Relaxed surfaces of SrZnO2 (P3121)

Miller indices refer to the conventional cell with roughly a = 5.6 Å, c = 6.6 Å. A slab's termination, or an adsorbate's site, needn't be the most stable one. Unless it was free, the lattice is the bulk crystal's, which may come from another functional.

A (01-12) slab (24 O, 12 Sr and 12 Zn atoms), relaxed in r2SCAN:
48
Lattice="5.6805 0 0 0 11.8016 0 0 0 26.0539" pbc="T T F"
O 3.103 4.229 7.944
O 0.792 0.433 8.274
Sr 1.876 2.48 8.834
Zn 4.864 0.28 9.049
Zn 4.509 4.666 9.02
Sr 1.971 6.074 8.952
O 4.341 6.723 9.1
Sr 1.945 10.4 9.133
Zn 4.96 8.414 9.233
O 4.388 10.153 9.374
O 0.459 4.286 9.88
O 3.536 1.059 10.081
O 1.035 8.129 10.144
O 3.361 4.742 10.97
Zn 1.658 4.172 11.514
O 1.483 10.741 11.472
Zn 2.301 0.653 11.637
Sr 4.854 6.466 11.624
Sr 4.629 2.738 11.666
Zn 1.762 8.804 11.805
O 1.365 2.271 11.933
Sr 4.775 10.406 11.853
O 3.465 8.385 12.587
O 0.732 5.039 12.95
O 3.572 0.262 13.104
O 0.625 8.718 13.467
O 4.205 3.03 14.121
Sr 1.935 6.697 14.201
Zn 4.602 8.298 14.249
Sr 1.789 2.563 14.388
Zn 5.141 4.648 14.417
Sr 2.014 10.637 14.43
Zn 4.499 1.129 14.54
O 4.324 6.362 14.581
O 0.52 0.559 15.084
O 3.875 8.973 15.91
O 0.696 4.242 15.973
O 3.299 1.015 16.174
O 1.548 6.95 16.68
Zn 2.12 8.688 16.821
Sr 4.785 6.702 16.921
Zn 1.669 0.635 17.033
Zn 2.024 5.021 17.005
O 1.501 10.379 16.954
Sr 4.812 11.029 17.102
Sr 4.717 2.821 17.22
O 3.632 4.867 17.78
O 0.262 1.072 18.11

A (0001) slab (24 O, 12 Sr and 12 Zn atoms), relaxed in r2SCAN:
48
Lattice="5.6805 0 0 0 9.8389 0 0 0 28.4345" pbc="T T F"
Sr 2.083 0.197 7.846
O 3.272 2.279 7.992
O 0.822 8.099 8.204
Zn 2.01 3.173 8.883
Zn 4.899 7.962 9.024
O 3.578 9.228 9.497
O 1.069 4.39 9.815
Sr 1.934 6.681 9.811
Sr 4.619 1.67 9.922
O 1.347 1.425 10.043
O 4.361 6.556 10.258
Zn 5.146 4.935 10.89
Zn 2.218 9.801 10.923
O 4.217 3.403 11.632
O 1.412 8.263 11.703
Sr 1.758 3.212 12.033
Sr 4.647 8.114 12.169
O 3.546 0.523 12.312
O 0.646 5.362 12.5
Zn 4.423 2.04 13.112
Zn 1.617 6.87 13.104
O 0.495 2.016 13.882
O 3.331 6.925 13.934
Sr 1.888 9.834 14.165
Sr 4.728 4.924 14.27
O 0.491 7.833 14.501
O 3.335 2.903 14.553
Zn 1.582 2.879 15.322
Zn 4.458 7.889 15.331
O 3.486 9.396 15.934
O 0.706 4.396 16.122
Sr 1.807 6.645 16.266
Sr 4.598 1.707 16.401
O 4.252 6.496 16.732
O 1.377 1.517 16.803
Zn 5.058 4.957 17.512
Zn 2.306 9.823 17.545
O 1.52 8.203 18.177
O 4.187 3.494 18.391
Sr 1.779 3.249 18.513
O 3.909 0.53 18.62
Sr 4.774 8.077 18.624
O 0.738 5.53 18.937
Zn 2.058 6.796 19.411
Zn 4.851 1.746 19.551
O 3.662 6.659 20.231
O 0.432 2.64 20.442
Sr 4.923 4.723 20.588

A (02-21) slab (60 O, 30 Sr and 30 Zn atoms), relaxed in r2SCAN with the first 38 atoms held:
120
Lattice="11.3609 0 0 -2.8402 13.9319 0 0 0 26.9064" pbc="T T F"
O 0.78 3.925 11.342
O 6.46 3.925 11.342
O 0.61 12.594 11.68
O 6.291 12.594 11.68
Zn -1.154 11.915 11.967
Zn 4.527 11.915 11.967
Zn -0.533 2.753 12.303
Zn 5.147 2.753 12.303
Zn 1.687 7.524 12.638
Zn 7.367 7.524 12.638
O 3.45 6.845 12.925
O 9.131 6.845 12.925
O 0.78 1.581 13.263
O 6.46 1.581 13.263
Sr -0.99 8.966 13.383
Sr 4.691 8.966 13.383
O 1.45 9.354 13.421
O 7.131 9.354 13.421
O 4.29 3.987 13.485
O 9.971 3.987 13.485
Sr 1.85 4.375 13.523
Sr 7.531 4.375 13.523
Sr 1.98 13.637 13.453
Sr 7.66 13.637 13.453
O -2.06 11.76 13.643
O 3.62 11.76 13.643
O 0.61 6.496 13.982
O 6.291 6.496 13.982
Zn -1.154 5.817 14.269
Zn 4.527 5.817 14.269
Zn 2.307 10.588 14.604
Zn 7.987 10.588 14.604
Zn 1.687 1.426 14.939
Zn 7.367 1.426 14.939
O 3.45 0.747 15.226
O 9.131 0.747 15.226
O 3.62 9.416 15.564
O 9.301 9.416 15.564
Zn 2.29 1.07 8.306
O 0.77 5.555 8.344
Zn -1.033 5.933 8.408
Zn 4.459 5.835 8.456
O 0.667 13.745 8.548
O 6.252 5.312 8.562
Sr 7.313 7.563 8.742
Sr 1.721 7.699 8.746
O 6.554 13.748 8.716
Sr 9.847 2.234 8.756
O 1.119 2.285 8.753
O 4.081 7.618 8.883
O 9.688 7.65 8.885
Sr 5.121 11.977 8.891
Sr 5.105 2.769 9.03
O 6.43 9.937 9.025
Sr -0.748 11.74 9.006
O 7.4 2.329 9.069
O 0.747 9.95 9.091
O 3.474 4.533 9.446
O 9.349 4.65 9.409
Zn 1.544 4.184 9.471
Zn 7.514 4.202 9.637
Zn 5.038 8.907 9.945
Zn -0.644 8.833 10
Zn 1.672 13.638 10.323
Zn 7.493 13.574 10.323
O 3.428 12.893 10.536
O -2.064 13.046 10.607
O 4.292 1.539 11.035
O 0.7 7.709 11.008
O 6.395 7.73 10.999
Sr 7.608 1.067 11.086
O -1.476 10.129 11.15
Sr 1.788 1.323 11.168
O 10.038 1.457 11.164
O 4.266 10.082 11.232
Sr 7.441 10.39 11.216
Sr 1.859 10.471 11.217
Sr -0.823 5.744 11.276
Sr 4.87 5.781 11.267
Sr 2.001 7.608 15.626
Sr 7.721 7.552 15.643
Sr 4.728 2.878 15.701
Sr 10.253 2.941 15.683
O 7.125 3.256 15.661
O 7.205 11.889 15.74
Sr -1.057 12.019 15.739
O 1.35 3.216 15.769
Sr 4.773 12.276 15.82
O 9.255 5.577 15.92
O 3.52 5.674 15.886
O 1.449 11.796 15.874
O 0.782 0.303 16.31
O 6.264 0.448 16.368
Zn 1.672 13.627 16.58
Zn 7.497 13.706 16.588
Zn 2.222 4.51 16.884
Zn 7.851 4.43 16.985
Zn 4.674 9.141 17.264
Zn -1.296 9.157 17.435
O 6.507 8.684 17.492
O 0.632 8.808 17.461
O 3.613 3.446 17.812
O 4.561 11.013 17.834
Sr 2.131 1.62 17.886
O 9.24 3.353 17.884
Sr 2.268 10.567 17.887
Sr 7.939 1.336 18.035
O 6.842 5.712 17.988
O 1.248 5.698 18.061
Sr 4.477 5.813 18.144
Sr 7.012 11.101 18.143
Sr -1.125 5.612 18.18
O -1.716 11.058 18.154
O 6.546 13.509 18.186
O 3.397 8.048 18.345
Zn 1.609 7.493 18.444
O 0.673 13.533 18.36
Zn 7.496 7.415 18.5
O 9.3 7.776 18.558
Zn -0.548 12.279 18.598

A (10-10) slab (18 O, 9 Sr and 9 Zn atoms), relaxed in r2SCAN with the first 12 atoms held:
36
Lattice="5.6805 0 0 0 6.5172 0 0 0 29.1013" pbc="T T F"
O 3.62 2.522 12.619
Zn 2.307 1.086 13.104
Sr 1.98 4.345 13.104
O 3.62 6.168 13.589
O 1.45 1.823 14.646
Sr 4.691 2.172 14.819
O 0.61 4.694 15.131
Zn 4.527 5.431 15.102
Zn 1.687 3.259 16.026
O 3.45 3.995 15.997
Sr 1.85 0 16.309
O 4.29 0.35 16.482
O 0.876 2.656 7.883
Sr 4.723 4.07 8.216
Zn 5.659 1.137 8.362
O 0.311 5.918 8.824
O 4.352 1.886 9.677
Sr 1.984 2.398 10.042
O 3.331 4.614 10.218
Zn 1.629 5.488 10.158
Zn 4.581 3.236 11.156
O 0.553 4.112 11.193
Sr 4.673 6.469 11.291
O 1.473 0.44 11.489
O 0.708 2.536 17.532
Sr 4.901 4.476 17.899
Zn 5.189 1.05 18.05
O 0.867 6.166 18.486
O 4.264 1.431 19.741
Sr 1.846 2.089 19.803
O 3.435 4.429 19.901
Zn 1.799 5.407 20.133
Zn 4.66 3.076 20.509
O 0.516 4 20.785
O 1.467 0.336 21.33
Sr 4.882 6.148 21.277
